Relaxed crystal structures

Gd3NbO7 (Ama2), relaxed in r2SCAN:
{"group": "Ama2", "cell": {"a": 7.549, "b": 10.612, "c": 7.538}, "sites": [["Gd", "4a", 0, 0, 0.495], ["Gd", "4b", 0.25, 0.233, 0.2505], ["Gd", "4b", 0.25, 0.2311, 0.7858], ["Nb", "4a", 0, 0, 0.0166], ["O", "8c", 0.9698, 0.1222, 0.2203], ["O", "8c", 0.966, 0.126, 0.8344], ["O", "4b", 0.25, 0.1292, 0.5183], ["O", "4b", 0.25, 0.8627, 0.5186], ["O", "4b", 0.25, 0.064, 0.0203]]}

Gd9Ti6NbO28 (R-3m), relaxed in r2SCAN:
{"group": "R-3m", "cell": {"a": 7.276, "c": 35.798}, "sites": [["Gd", "3a", 0, 0, 0], ["Gd", "6c", 0, 0, 0.2492], ["Gd", "9e", 0.5, 0, 0], ["Gd", "9d", 0.5, 0, 0.5], ["Nb", "3b", 0, 0, 0.5], ["Ti", "18h", 0.1678, 0.8322, 0.083], ["O", "6c", 0, 0, 0.1868], ["O", "6c", 0, 0, 0.3104], ["O", "18h", 0.157, 0.843, 0.0294], ["O", "18h", 0.1367, 0.8633, 0.5278], ["O", "18h", 0.8697, 0.1303, 0.0958], ["O", "18h", 0.8621, 0.1379, 0.5907]]}

Gd9Ti6NbO28 (Pm), relaxed in r2SCAN:
{"group": "Pm", "cell": {"a": 7.303, "b": 7.26, "c": 10.358, "beta": 90.06}, "sites": [["Gd", "1a", 0, 0, 0], ["Gd", "1a", 0.0582, 0, 0.5015], ["Gd", "1a", 0.4981, 0, 0.9603], ["Gd", "1b", 0.4861, 0.5, 0.4977], ["Gd", "1b", 0.985, 0.5, 0.4695], ["Gd", "2c", 0.2815, 0.2509, 0.2267], ["Gd", "2c", 0.7879, 0.2623, 0.7476], ["Ti", "1b", 0.0279, 0.5, 0.9892], ["Ti", "1b", 0.5288, 0.5, 0.9913], ["Ti", "2c", 0.262, 0.2577, 0.7409], ["Ti", "2c", 0.7832, 0.2509, 0.2359], ["Nb", "1a", 0.528, 0, 0.4789], ["O", "1a", 0.2561, 0, 0.7995], ["O", "1a", 0.2677, 0, 0.0973], ["O", "1a", 0.2908, 0, 0.362], ["O", "1a", 0.746, 0, 0.5823], ["O", "1a", 0.77, 0, 0.8615], ["O", "1a", 0.772, 0, 0.1629], ["O", "1b", 0.2577, 0.5, 0.3559], ["O", "1b", 0.2706, 0.5, 0.055], ["O", "1b", 0.3004, 0.5, 0.6764], ["O", "1b", 0.7389, 0.5, 0.6102], ["O", "1b", 0.7668, 0.5, 0.2998], ["O", "1b", 0.7695, 0.5, 0.9084], ["O", "2c", 0.0414, 0.2555, 0.6228], ["O", "2c", 0.0663, 0.2966, 0.8684], ["O", "2c", 0.4049, 0.1877, 0.5873], ["O", "2c", 0.4725, 0.2883, 0.854], ["O", "2c", 0.5657, 0.3009, 0.1058], ["O", "2c", 0.5779, 0.2113, 0.3639], ["O", "2c", 0.9719, 0.2165, 0.3535], ["O", "2c", 0.9726, 0.2982, 0.1089]]}

Gd9Ti6NbO28 (P1), relaxed in r2SCAN:
{"group": "P1", "cell": {"a": 7.277, "b": 7.314, "c": 10.343, "alpha": 90.2, "beta": 89.81, "gamma": 89.98}, "sites": [["Gd", "1a", 0, 0, 0], ["Gd", "1a", 0.0496, 0.021, 0.493], ["Gd", "1a", 0.5046, 0.0394, 0.9658], ["Gd", "1a", 0.5095, 0.4937, 0.4815], ["Gd", "1a", 0.9949, 0.5212, 0.4672], ["Gd", "1a", 0.2614, 0.2715, 0.2235], ["Gd", "1a", 0.2973, 0.7762, 0.2347], ["Gd", "1a", 0.7927, 0.283, 0.7437], ["Gd", "1a", 0.7797, 0.7646, 0.7409], ["Ti", "1a", 0.0234, 0.5133, 0.9886], ["Ti", "1a", 0.5289, 0.5187, 0.9927], ["Ti", "1a", 0.2716, 0.2782, 0.7333], ["Nb", "1a", 0.268, 0.7656, 0.7371], ["Ti", "1a", 0.7753, 0.2638, 0.2355], ["Ti", "1a", 0.7783, 0.764, 0.2387], ["Ti", "1a", 0.5311, 0.0214, 0.4789], ["O", "1a", 0.26, 0.027, 0.8027], ["O", "1a", 0.268, 0.0168, 0.0977], ["O", "1a", 0.2951, 1.0285, 0.3644], ["O", "1a", 0.7463, 0.0163, 0.5796], ["O", "1a", 0.7717, 0.024, 0.8604], ["O", "1a", 0.7704, 0.0189, 0.1618], ["O", "1a", 0.2665, 0.519, 0.3543], ["O", "1a", 0.2703, 0.5213, 0.0523], ["O", "1a", 0.3103, 0.5226, 0.6694], ["O", "1a", 0.7473, 0.5216, 0.6088], ["O", "1a", 0.7615, 0.518, 0.3059], ["O", "1a", 0.7679, 0.5209, 0.9058], ["O", "1a", 0.0519, 0.274, 0.6166], ["O", "1a", 0.0431, 0.7677, 0.6189], ["O", "1a", 0.0711, 0.3307, 0.8593], ["O", "1a", 0.0621, 0.7315, 0.8649], ["O", "1a", 0.4264, 0.2138, 0.5903], ["O", "1a", 0.4073, 0.8463, 0.5908], ["O", "1a", 0.4742, 0.3142, 0.8545], ["O", "1a", 0.4751, 0.7359, 0.857], ["O", "1a", 0.5657, 0.3178, 0.1052], ["O", "1a", 0.5694, 0.7126, 0.1092], ["O", "1a", 0.5903, 0.2246, 0.3646], ["O", "1a", 0.5795, 0.8127, 0.3634], ["O", "1a", 0.979, 0.2414, 0.3461], ["O", "1a", 0.9802, 0.7973, 0.3486], ["O", "1a", 0.9712, 0.3155, 0.1033], ["O", "1a", 0.9637, 0.7173, 0.1048]]}

Gd9Ti6TaO28 (P1), relaxed in r2SCAN:
{"group": "P1", "cell": {"a": 7.287, "b": 7.318, "c": 10.34, "alpha": 90.63, "beta": 89.6, "gamma": 89.94}, "sites": [["Gd", "1a", 0.003, 0.036, 0.998], ["Gd", "1a", 0.0153, -0.0032, 0.5279], ["Gd", "1a", 0.5202, -0.0148, 0.0339], ["Gd", "1a", 0.4813, 0.5302, 0.5029], ["Gd", "1a", 0.9666, 0.5001, 0.5028], ["Gd", "1a", 0.2483, 0.2473, 0.2617], ["Gd", "1a", 0.2193, 0.7492, 0.2504], ["Gd", "1a", 0.693, 0.2407, 0.7485], ["Gd", "1a", 0.759, 0.7302, 0.7822], ["Ti", "1a", -0.0133, 0.4983, 1.0211], ["Ti", "1a", 0.4918, 0.482, 1.0197], ["Ti", "1a", 0.2262, 0.2659, 0.7587], ["Ta", "1a", 0.2405, 0.7476, 0.7671], ["Ti", "1a", 0.7504, 0.2469, 0.2704], ["Ti", "1a", 0.7449, 0.7459, 0.2655], ["Ti", "1a", 0.4936, 0.009, 0.5048], ["O", "1a", 0.2047, 0.0083, 0.8119], ["O", "1a", 0.2433, 0.0013, 0.1234], ["O", "1a", 0.2619, 0.0035, 0.3963], ["O", "1a", 0.7138, -0.0038, 0.6032], ["O", "1a", 0.7439, 0.0055, 0.8867], ["O", "1a", 0.7448, 0.0016, 0.1896], ["O", "1a", 0.2327, 0.5032, 0.3827], ["O", "1a", 0.2447, 0.5035, 0.0871], ["O", "1a", 0.274, 0.5039, 0.6912], ["O", "1a", 0.7106, 0.5038, 0.6374], ["O", "1a", 0.7329, 0.5006, 0.3358], ["O", "1a", 0.7417, 0.4981, 0.938], ["O", "1a", 0.0128, 0.256, 0.65], ["O", "1a", 0.0109, 0.7438, 0.6504], ["O", "1a", 0.0577, 0.311, 0.8977], ["O", "1a", 0.0416, 0.709, 0.897], ["O", "1a", 0.4143, 0.1947, 0.6298], ["O", "1a", 0.3795, 0.8191, 0.6134], ["O", "1a", 0.438, 0.301, 0.886], ["O", "1a", 0.4468, 0.7201, 0.884], ["O", "1a", 0.5399, 0.2952, 0.1359], ["O", "1a", 0.543, 0.7009, 0.1364], ["O", "1a", 0.5492, 0.211, 0.389], ["O", "1a", 0.5588, 0.7997, 0.3928], ["O", "1a", 0.9478, 0.2198, 0.38], ["O", "1a", 0.9491, 0.7782, 0.3795], ["O", "1a", 0.9432, 0.3, 0.1351], ["O", "1a", 0.9416, 0.6965, 0.138]]}

Gd5Ti2TaO14 (P1), relaxed in r2SCAN:
{"group": "P1", "cell": {"a": 7.353, "b": 7.372, "c": 11.06, "alpha": 70.49, "beta": 90.07, "gamma": 90}, "sites": [["Gd", "1a", 0.015, 0.491, 0.018], ["Gd", "1a", 0.4769, 0.4975, 0.0174], ["Gd", "1a", 0.5151, 0.0187, 0.9749], ["Gd", "1a", 0.9772, 0.0124, 0.9749], ["Gd", "1a", 0.734, 0.125, 0.2531], ["Gd", "1a", 0.7605, 0.6303, 0.2496], ["Gd", "1a", 0.2612, 0.8846, 0.7379], ["Gd", "1a", 0.2346, 0.3847, 0.7441], ["Gd", "1a", -0.0045, 0.7538, 0.4975], ["Gd", "1a", 0.4954, 0.7275, 0.495], ["Ta", "1a", 0.2445, 0.1215, 0.2542], ["Ta", "1a", 0.7479, 0.8794, 0.7389], ["Ti", "1a", 0.2485, 0.6347, 0.2408], ["Ti", "1a", 0.7442, 0.3797, 0.7516], ["Ti", "1a", 0.0086, 0.2715, 0.4996], ["Ti", "1a", 0.5095, 0.2672, 0.493], ["O", "1a", 0.2462, 0.4112, 0.1856], ["O", "1a", 0.0564, 0.1527, 0.1239], ["O", "1a", 0.4449, 0.1566, 0.1271], ["O", "1a", 0.0483, 0.7207, 0.1289], ["O", "1a", 0.4353, 0.728, 0.1246], ["O", "1a", 0.7463, 0.9462, 0.1138], ["O", "1a", 0.746, 0.4381, 0.128], ["O", "1a", 0.2473, 0.8367, 0.3261], ["O", "1a", 0.044, 0.1132, 0.3749], ["O", "1a", 0.4506, 0.1154, 0.3736], ["O", "1a", 0.0414, 0.5204, 0.3754], ["O", "1a", 0.4504, 0.5188, 0.3735], ["O", "1a", 0.746, 0.8123, 0.38], ["O", "1a", 0.7458, 0.2916, 0.4256], ["O", "1a", 0.7453, 0.6673, 0.6663], ["O", "1a", 0.9499, 0.9905, 0.6191], ["O", "1a", 0.5427, 0.995, 0.6185], ["O", "1a", 0.9525, 0.4002, 0.6186], ["O", "1a", 0.5444, 0.3968, 0.617], ["O", "1a", 0.2477, 0.6966, 0.6126], ["O", "1a", 0.2445, 0.2217, 0.5673], ["O", "1a", 0.7463, 0.1011, 0.8069], ["O", "1a", 0.546, 0.7884, 0.8644], ["O", "1a", 0.9326, 0.7793, 0.8707], ["O", "1a", 0.5544, 0.3573, 0.8661], ["O", "1a", 0.9428, 0.3533, 0.8648], ["O", "1a", 0.2451, 0.5651, 0.8788], ["O", "1a", 0.2457, 0.0699, 0.8646]]}
